Relaxed structures: amorphous C58H31Si11 at 2.476 g/cm³

A learned potential made each cell by melting and quenching, and DFT then relaxed it at 0 K.

A cell of the glass, at a fixed density (C75H40Si14), relaxed in r2SCAN+rVV10:
129
Lattice="9.6365 0 0 0 9.6365 0 0 0 9.6365" pbc="T T T"
Si 4.193 9.049 0.086
H 7.428 0.467 0.191
C 0.324 1.931 0.223
C 7.375 1.549 0.315
C 5.906 1.849 0.308
Si 2.904 1.855 0.316
H 2.012 5.251 0.29
C 8.636 5.919 0.272
H 6.136 4.403 0.43
C 2.948 5.741 0.512
H 1.341 3.668 0.679
C 1.009 7.936 0.827
C 7.276 6.199 0.9
H 4.229 7.877 0.917
H 8.538 8.83 0.918
C 5.29 0.63 1.012
H 5.778 2.721 0.974
C 6.18 5.332 0.966
H 2.688 6.649 1.044
C 1.738 9.041 1.09
H 3.927 3.883 1.158
H 6.099 9.565 1.258
H 0.819 5.393 1.387
C 9.439 1.772 1.519
C 3.752 4.896 1.531
C 9.522 5.917 1.521
C 7.931 1.75 1.699
C 5.06 5.617 1.715
C 7.254 7.336 1.72
C 8.471 8.172 1.789
H 8.122 3.942 1.925
C 0.139 7.355 1.858
C 2.906 1.701 2.228
C 7.565 3.092 2.292
H 9.006 5.404 2.33
C 5.05 6.768 2.49
C 6.175 7.598 2.54
C 0.514 2.169 2.623
Si 4.629 1.272 2.668
C 1.879 2.627 2.67
H 8.48 8.805 2.674
C 2.887 4.92 2.764
H 0.609 7.449 2.834
Si 2.115 9.62 2.77
C 3.808 7.143 3.067
Si 7.204 0.702 3.186
C 1.995 3.926 3.182
C 6.652 3.242 3.273
H 6.706 5.346 3.343
C 3.588 8.502 3.265
C 2.87 6.153 3.421
C 4.744 9.312 3.539
C 6.168 8.687 3.567
C 5.936 2.032 3.733
H 8.28 6.359 3.773
C 9.434 2.213 3.854
H 4.405 4.627 3.91
C 6.49 4.52 4.012
C 0.977 4.29 4.11
C 8.664 0.98 4.211
H 9.233 7.719 4.325
C 2.07 6.381 4.542
C 0.09 3.3 4.624
Si 0.591 0.1 4.668
H 7.323 4.534 4.7
C 5.14 4.773 4.69
C 1.008 5.522 4.71
C 8.609 6.874 4.676
H 3.523 1.787 4.774
C 6.385 8.003 4.947
H 5.072 5.829 4.976
H 2.742 4.035 5.189
Si 3.671 8.632 5.181
Si 4.873 2.125 5.334
H 1.413 8.135 5.424
C 9.514 5.966 5.5
C 7.473 7.327 5.494
C 2.284 7.451 5.541
C 5.256 8.085 5.746
H 7.05 2.922 5.843
C 8.965 3.596 5.766
C 4.708 3.864 5.827
Si 7.962 0.858 5.909
C 8.781 4.873 6.106
C 3.178 3.969 6.173
H 6.736 5.017 6.182
Si 1.505 1.523 6.297
C 8 2.645 6.349
H 0.2 6.609 6.319
H 3.032 4.947 6.623
H 5.298 4.043 6.724
C 7.579 5.221 6.847
Si 9.279 8.928 6.821
C 2.318 2.966 6.983
C 7.468 6.758 6.95
C 2.176 7.066 6.998
Si 3.408 0.26 7.068
C 4.905 1.353 7.051
Si 6.252 0.121 7.17
H 1.709 6.098 7.153
C 5.425 8.09 7.199
H 5.584 6.049 7.577
C 6.189 6.949 7.708
C 8.613 7.417 7.679
C 0.622 0.588 7.781
C 7.735 2.964 7.768
H 0.493 3.801 7.843
C 4.186 8.407 7.942
C 7.379 4.251 7.979
C 3.173 7.312 8.1
C 1.515 3.554 8.159
H 3.757 5.256 8.231
C 1.765 7.968 8.16
C 1.891 9.505 8.246
H 1.973 4.519 8.354
H 6.92 0.017 8.471
H 4.785 3.827 8.477
Si 4.745 2.369 8.581
C 9.418 1.331 8.678
C 8.165 1.992 8.743
C 9.202 6.908 8.841
H 6.402 7.06 8.769
H 7.063 4.618 8.916
C 3.665 6.114 8.894
H 4.674 6.349 9.196
C 0.799 7.495 9.154
H 8.695 4.921 9.48
C 2.439 0.118 9.635
C 1.429 2.888 9.556

A cell of the glass, at a fixed density (C74H40Si14), relaxed in r2SCAN+rVV10:
128
Lattice="9.6075 0 0 0 9.6075 0 0 0 9.6075" pbc="T T T"
Si 2.877 3.051 0.163
C 3.735 4.688 0.206
C 7.636 4.167 0.298
H 9.084 6.25 0.305
C 5.501 1.447 0.541
H 1.733 7.139 0.517
H 2.361 0.604 0.631
H 4.42 1.361 0.622
Si 7.732 9.6 0.632
C 9.136 4.192 0.727
H 5.766 2.469 0.788
H 7.827 7.145 0.888
H 1.149 8.985 0.914
C 9.379 5.58 1.089
C 5.013 6.486 1.24
C 5.239 8.829 1.211
H 4.181 9.138 1.192
C 1.521 0.323 1.284
Si 9.485 1.283 1.264
C 4.168 5.39 1.396
C 6.113 0.426 1.5
H 5.909 4.001 1.605
C 7.972 7.921 1.643
C 6.977 4.165 1.652
H 1.486 4.591 1.67
C 9.157 3.077 1.787
H 4.349 2.774 1.972
C 3.268 2.696 2.057
H 7.121 5.134 2.119
H 7.242 2.167 2.156
C 0.095 6.267 2.24
C 5.372 7.63 2.16
H 2.137 7.596 2.318
C 7.753 3.101 2.403
C 9.193 7.536 2.441
C 1.871 0.068 2.743
C 1.45 4.348 2.734
C 3.692 5.112 2.749
C 6.826 7.565 2.693
H 1.201 2.317 2.937
C 0.543 3.2 2.931
C 2.885 3.907 2.94
H 7.048 6.523 2.869
H 5.347 3.205 3.217
C 2.323 8.271 3.169
Si 2.955 1.341 3.312
C 0.787 5.59 3.326
Si 0.007 0.346 3.398
Si 6.75 0.539 3.362
Si 4.106 7.721 3.566
C 3.68 5.958 3.818
C 9.517 8.166 3.762
C 7.953 3.308 3.864
H 3.027 3.546 3.961
C 7.063 8.327 3.999
H 6.656 5.632 4.066
C 9.404 3.204 4.261
C 5.535 3.296 4.279
C 1.36 7.824 4.316
C 1.385 6.319 4.5
C 6.895 3.604 4.639
H 4.809 3.963 4.735
C 0.054 5.611 4.726
C 8.359 7.935 4.731
Si 5.302 1.534 4.914
H 2.464 4.568 4.918
C 2.687 5.617 4.927
C 3.504 1.335 4.972
Si 5.549 8.688 4.998
C 6.997 5.794 5.077
Si 9.582 1.612 5.236
C 0.209 4.242 5.234
C 8.409 6.405 5.196
H 6.286 6.507 5.488
C 6.89 4.486 5.819
Si 2.071 8.529 6.028
C 2.8 0.731 6.168
H 7.52 2.557 6.151
C 3.193 5.886 6.3
C 5.9 0.429 6.361
C 8.181 1.753 6.408
C 0.88 4.009 6.38
H 5.949 4.446 6.363
C 1.477 1.505 6.455
H 7.694 4.347 6.526
C 3.412 7.275 6.54
Si 8.454 8.69 6.493
C 1.807 2.943 6.682
C 8.446 6.369 6.702
C 7.376 0.535 6.88
H 5.653 2.778 7.035
H 6.493 7.319 7.018
C 3.022 3.409 7.166
C 3.432 4.814 7.226
C 0.599 8.859 7.244
C 7.535 7.329 7.312
C 3.611 0.957 7.519
C 5.028 0.38 7.645
C 0.798 0.736 7.641
C 0.705 4.857 7.574
C 9.114 5.641 7.584
C 4.343 7.526 7.595
H 1.55 5.482 7.85
C 3.777 2.44 8.018
Si 8.923 1.797 8.126
C 5.311 2.648 8.058
C 4.917 8.638 8.173
H 3.064 0.402 8.278
H 7.599 7.291 8.391
H 1.475 0.759 8.491
C 7.307 0.831 8.46
C 3.972 5.224 8.512
C 4.649 6.415 8.457
H 2.272 6.828 8.511
H 9.564 7.227 8.487
C 5.846 1.327 8.632
H 5.616 3.533 8.607
H 8.676 5.733 8.551
C 0.573 8.099 8.579
Si 0.658 3.537 8.948
C 1.88 7.604 9.149
H 2.654 8.362 9.236
H 6.658 8.405 9.229
H 7.305 4.991 9.273
H 0.042 8.744 9.289
H 7.422 3.24 9.372
C 5.582 8.27 9.427
C 5.283 6.874 9.571

A cell of the glass, at a fixed density (C75H40Si15), relaxed in r2SCAN+rVV10:
130
Lattice="9.7037 0 0 0 9.7037 0 0 0 9.7037" pbc="T T T"
C 6.985 4.245 0.031
H 1.554 1.083 0.059
H 1.794 4.457 0.125
H 1.658 6.562 0.076
H 4.238 7.664 0.223
C 1.237 3.543 0.303
H 3.864 2.285 0.392
C 8.096 7.604 0.399
C 7.732 0.259 0.468
H 1.994 2.812 0.604
C 7.537 5.394 0.551
C 5.868 1.73 0.771
H 5.235 4.051 1.017
C 6.329 0.319 1.119
H 5.903 6.353 1.101
C 4.433 1.908 1.262
Si 7.185 2.974 1.298
C 4.328 7.799 1.322
Si 9.224 0.892 1.499
C 0.355 3.808 1.519
C 0.604 8.774 1.519
C 4.953 9.197 1.517
C 3.94 0.566 1.556
C 8.954 2.772 1.751
C 9.685 5.243 1.793
C 8.284 5.725 1.796
C 5.134 6.6 1.826
C 8.352 7.285 1.802
C 2.842 7.729 1.759
C 2.041 8.845 1.767
C 2.63 0.418 1.9
C 0.077 7.525 1.873
C 0.825 6.347 2.011
C 2.242 6.473 1.965
C 5.062 4.073 2.097
C 3.027 5.345 2.149
C 4.373 5.38 2.127
C 4.223 2.903 2.328
H 1.053 3.606 2.349
H 2.55 4.41 2.351
C 6.049 9.597 2.504
C 6.389 3.738 2.752
Si 7.307 8.375 3.119
Si 2.128 1.605 3.195
C 3.517 2.66 3.422
Si 7.506 5.029 3.368
Si 8.958 2.395 3.54
C 5.8 0.882 3.559
Si 5.892 6.632 3.571
H 1.275 8.882 3.929
Si 6.714 2.408 3.995
H 8.907 7.132 3.983
Si 8.741 0.192 4.142
H 1.974 4.977 4.083
C 0.897 2.227 4.265
H 3.308 8.221 4.261
H 4.078 0.019 4.431
C 4.79 0.839 4.424
H 0.758 6.637 4.553
H 4.48 4.006 4.73
C 9.674 7.362 4.72
C 0.46 8.802 4.655
C 3.812 3.134 4.774
Si 4.074 7.084 4.804
Si 8.68 4.11 5.147
C 2.057 4.892 5.162
H 6.914 7.958 5.318
C 4.543 1.91 5.449
H 6.237 0.28 5.562
C 1.298 2.878 5.578
C 2.648 3.556 5.563
H 0.867 9.15 5.611
H 9.199 7.166 5.674
C 0.72 4.395 5.802
Si 6.609 4.894 5.794
C 2.896 6.018 5.782
Si 7.994 1.628 6.016
H 2.965 0.604 6.066
H 1.247 7.403 6.272
C 6.438 8.066 6.298
H 1.145 2.167 6.391
Si 6.001 2.802 6.371
C 5.091 7.42 6.363
C 3.819 1.125 6.516
H 2.963 3.619 6.595
C 6.25 9.548 6.557
C 2.123 6.945 6.696
H 8.092 6.853 6.768
C 3.779 5.48 6.888
H 9.501 5.908 6.913
C 5.029 6.008 6.95
C 4.194 8.392 7.043
C 4.806 0.076 7.154
C 0.51 5.115 7.161
C 7.548 0.239 7.274
H 3.415 1.751 7.314
C 7.419 7.54 7.309
C 2.902 8.106 7.259
H 9.261 8.609 7.421
H 0.081 1.391 7.582
H 8.577 3.886 7.675
C 1.656 5.972 7.764
C 8.252 8.713 7.831
H 1.477 2.97 8.036
C 5.986 5.584 7.963
H 2.207 0.292 8.141
C 9.492 4.255 8.141
C 2.963 5.198 8.106
C 2.076 8.926 8.07
C 5.368 3.073 8.236
H 4.283 3.188 8.248
H 2.77 4.148 8.299
C 6.889 6.597 8.28
C 5.047 0.505 8.564
C 9.583 1.775 8.603
Si 7.672 1.392 8.667
C 0.604 3.118 8.687
C 6.064 4.323 8.674
C 1.151 8.293 8.798
C 5.839 1.802 8.918
C 1.085 6.806 8.895
H 9.161 4.855 8.975
H 3.451 5.594 9.006
H 5.57 9.372 9.015
H 4.075 0.551 9.064
H 0.069 6.506 9.122
C 8.464 8.8 9.422
C 7.502 6.544 9.488
C 0.498 0.875 9.625
C 0.275 9.094 9.661

A cell of the glass, at a fixed density (C75H40Si14), relaxed in r2SCAN+rVV10:
129
Lattice="9.6365 0 0 0 9.6365 0 0 0 9.6365" pbc="T T T"
Si 6.486 6.495 0.163
C 2.302 0.054 0.315
C 4.151 1.722 0.255
Si 6.441 9.231 0.304
Si 0.68 0.985 0.409
C 1.271 5.719 0.499
C 0.238 2.844 0.557
H 0.364 5.155 0.665
H 2.484 3.035 0.839
C 3.563 3.039 0.772
C 1.071 7.177 0.762
Si 7.672 4.55 0.87
C 7.615 7.882 0.896
C 8.435 2.837 1.103
H 2.024 5.283 1.169
H 0.85 3.397 1.261
C 3.785 7.736 1.3
C 3.204 9.144 1.448
H 3.101 6.91 1.458
Si 4.829 0.614 1.622
H 3.963 3.327 1.718
H 3.93 5.34 1.724
H 1.264 7.448 1.779
H 5.33 4.327 1.943
C 5.778 6.36 1.998
C 4.933 7.509 2.131
H 7.64 0.433 2.227
C 0.145 0.666 2.32
Si 6.282 2.612 2.319
C 4.854 5.25 2.282
C 7.824 7.686 2.337
H 3.013 1.836 2.382
H 0.284 4.751 2.527
C 8.147 2.486 2.568
C 7.855 5.204 2.743
C 8.376 1.023 2.766
C 7.047 6.499 2.866
C 0.418 8.973 2.909
C 2.844 9.447 2.922
C 2.471 1.235 3.105
C 1.064 1.604 3.062
H 7.131 4.514 3.218
C 8.86 8.129 3.156
C 5.096 8.287 3.204
H 3.552 3.312 3.345
H 4.608 5.21 3.342
C 9.21 4.731 3.361
C 1.666 8.637 3.416
C 4.342 9.5 3.414
C 8.951 3.245 3.655
H 8.255 0.777 3.824
C 0.669 2.65 3.796
Si 4.786 2.973 4.037
H 2.859 1.473 4.083
C 1.757 7.427 4.136
C 6.627 6.7 4.321
C 0.551 5.389 4.42
C 0.547 6.788 4.446
C 8.941 7.397 4.36
C 5.779 7.877 4.35
H 8.39 3.193 4.609
C 2.894 6.822 4.638
C 4.927 0.263 4.712
H 6.096 5.804 4.651
H 3.808 7.374 4.654
H 2.555 2.871 4.792
C 1.571 3.288 4.817
C 1.717 4.757 4.802
C 5.349 1.506 4.994
C 2.904 5.532 5.155
C 7.864 6.875 5.168
H 0.12 9.267 5.198
H 7.535 9.58 5.289
C 5.466 8.74 5.36
H 9.626 1.324 5.489
C 4.793 3.938 5.546
H 8.183 5.893 5.523
H 2.208 9.018 5.669
H 1.139 3.04 5.789
C 4.176 5.144 5.844
H 2.478 1.767 5.868
C 9.468 0.353 5.957
C 6.227 2.01 6.009
C 8.015 0.108 6.264
C 5.886 3.362 6.266
C 2.175 9.497 6.64
C 2.822 1.193 6.699
H 3.904 1.195 6.673
C 4.969 6.006 6.709
H 3.67 7.626 6.718
H 9.609 2.791 6.785
H 1.553 6.76 6.822
C 5.655 8.511 6.771
C 7.211 1.277 6.892
H 2.874 3.622 6.931
H 8.708 5.365 6.871
Si 7.646 7.895 6.865
C 0.759 0.135 7.126
C 4.644 7.369 7.119
C 6.574 4.162 7.175
C 6.179 5.519 7.221
H 2.705 8.83 7.322
H 0.365 8.895 7.624
C 9.487 2.386 7.798
C 1.184 6.808 7.848
Si 5.822 0.416 7.867
C 7.962 2.192 7.91
C 2.556 3.293 7.942
C 8.518 5.749 7.886
C 7.102 6.342 7.942
C 2.326 1.777 8.003
C 7.578 3.633 7.976
C 9.306 7.013 7.987
C 0.823 1.295 8.101
C 1.467 4.131 8.369
H 3.766 0.279 8.484
H 2.815 5.67 8.601
C 8.568 4.475 8.698
C 1.721 5.547 8.652
C 0.171 3.536 8.771
C 5.287 2.049 8.898
Si 4.269 3.64 8.856
H 4.745 5.064 8.919
C 3.135 0.965 9.088
Si 4.508 7.722 9.071
Si 2.116 8.009 9.097
H 9.34 9.34 9.434
Si 7.097 2.021 9.621
Si 9.17 7.821 9.634

A cell of the glass, at a fixed density (C75H40Si14), relaxed in r2SCAN+rVV10:
129
Lattice="9.6365 0 0 0 9.6365 0 0 0 9.6365" pbc="T T T"
H 0.414 7.039 0.002
H 9.084 9.24 0.034
C 9.295 6.234 0.112
C 8 9.297 0.165
C 7.315 7.956 0.314
C 6.295 2.717 0.4
C 0.319 4.93 0.372
C 4.993 2.539 0.517
C 2.758 3.153 0.496
H 6.298 8.122 0.616
C 4.222 7.179 0.805
Si 8.826 3.369 0.871
C 4.665 5.765 0.879
C 2.614 4.457 1.19
C 1.484 5.155 1.216
H 5.694 5.815 1.24
H 0.597 8.133 1.212
C 4.626 0.228 1.417
C 4.292 1.662 1.408
H 7.32 5.464 1.362
C 3.007 2.039 1.455
C 7.261 2.418 1.456
Si 8.09 6.723 1.515
Si 7.511 0.568 1.677
C 1.876 1.23 1.749
H 1.496 6.107 1.726
C 3.853 4.919 1.84
C 3.683 7.718 1.944
C 2.053 9.538 1.875
H 4.394 4.007 2.058
C 0.93 8.614 2.131
C 3.466 9.143 2.061
Si 0.277 1.902 2.234
H 6 4.427 2.223
C 5.86 9.523 2.26
H 5.978 8.443 2.388
H 9.144 4.348 2.494
C 6.703 2.597 2.839
H 5.782 2.031 2.938
C 6.362 4 3.141
C 3.236 7.033 3.059
H 3.601 9.42 3.122
Si 9.095 9.374 3.06
C 3.628 5.619 3.176
H 5.681 0.236 3.281
H 7.236 4.612 3.382
H 5.669 6.211 3.449
H 7.396 2.154 3.546
Si 1.283 7.339 3.463
C 2.565 4.863 3.877
Si 9.262 4.935 3.88
Si 8.24 7.069 3.889
C 4.894 5.672 4.017
C 0.562 2.362 4.119
C 2.898 3.546 4.203
C 1.35 5.58 4.199
C 5.397 4.277 4.291
C 1.994 2.475 4.359
C 0.161 0.9 4.55
C 4.285 3.266 4.49
C 2.472 1.194 4.641
C 1.465 0.245 4.751
C 9.247 3.318 4.818
Si 3.498 7.893 4.755
C 1.725 8.484 4.851
C 3.778 0.963 5.08
C 4.634 2.083 5.112
C 8.163 2.462 5.334
C 4.609 6.48 5.259
C 8.588 1.112 5.404
H 7.006 5.034 5.411
H 5.538 6.996 5.524
C 4.186 9.357 5.536
C 5.957 1.84 5.586
C 6.862 2.881 5.642
C 6.243 4.263 5.551
C 1.224 5.926 5.732
C 6.375 0.541 5.958
C 7.732 0.183 6.056
H 3.35 5.014 6.078
Si 8.882 6.433 6.136
C 5.385 9.231 6.255
Si 0.451 3.332 6.449
C 4.211 5.601 6.39
Si 1.344 7.753 6.433
C 1.492 4.825 6.572
C 5.314 4.617 6.713
C 8.027 8.677 6.825
H 1.92 0.416 7.033
H 4.844 3.704 7.05
C 9.329 8.042 7.057
C 5.641 8.218 7.186
H 7.35 5.004 7.283
H 3.166 2.174 7.375
Si 0.9 1.329 7.514
C 6.979 8.013 7.496
H 2.238 8.14 7.512
H 5.842 5.044 7.554
C 8.349 5.242 7.591
C 3.835 6.374 7.612
H 4.851 1.862 7.659
H 9.298 0.633 7.812
H 3.516 9.523 7.804
C 9.112 3.991 7.863
C 1.753 5.054 7.926
H 6.269 3.111 7.968
C 4.617 7.485 8.015
H 9.498 7.935 8.126
C 3.882 1.911 8.165
C 2.699 5.992 8.34
H 8.311 2.024 8.39
C 8.366 6.195 8.645
C 3.619 0.51 8.687
C 8.268 3.067 8.707
H 4.192 3.956 8.697
C 0.734 4.306 8.71
C 7.247 7.141 8.672
H 6.349 6.516 8.773
H 7.619 0.191 8.923
C 6.819 3.4 8.853
H 6.693 4.473 9.028
H 5.657 0.129 9.138
H 2.662 0.41 9.202
C 3.977 3.023 9.196
H 2.532 6.491 9.28
C 4.497 7.994 9.334
Si 1.206 2.59 9.368
H 4.716 5.309 9.538
C 4.687 9.47 9.548
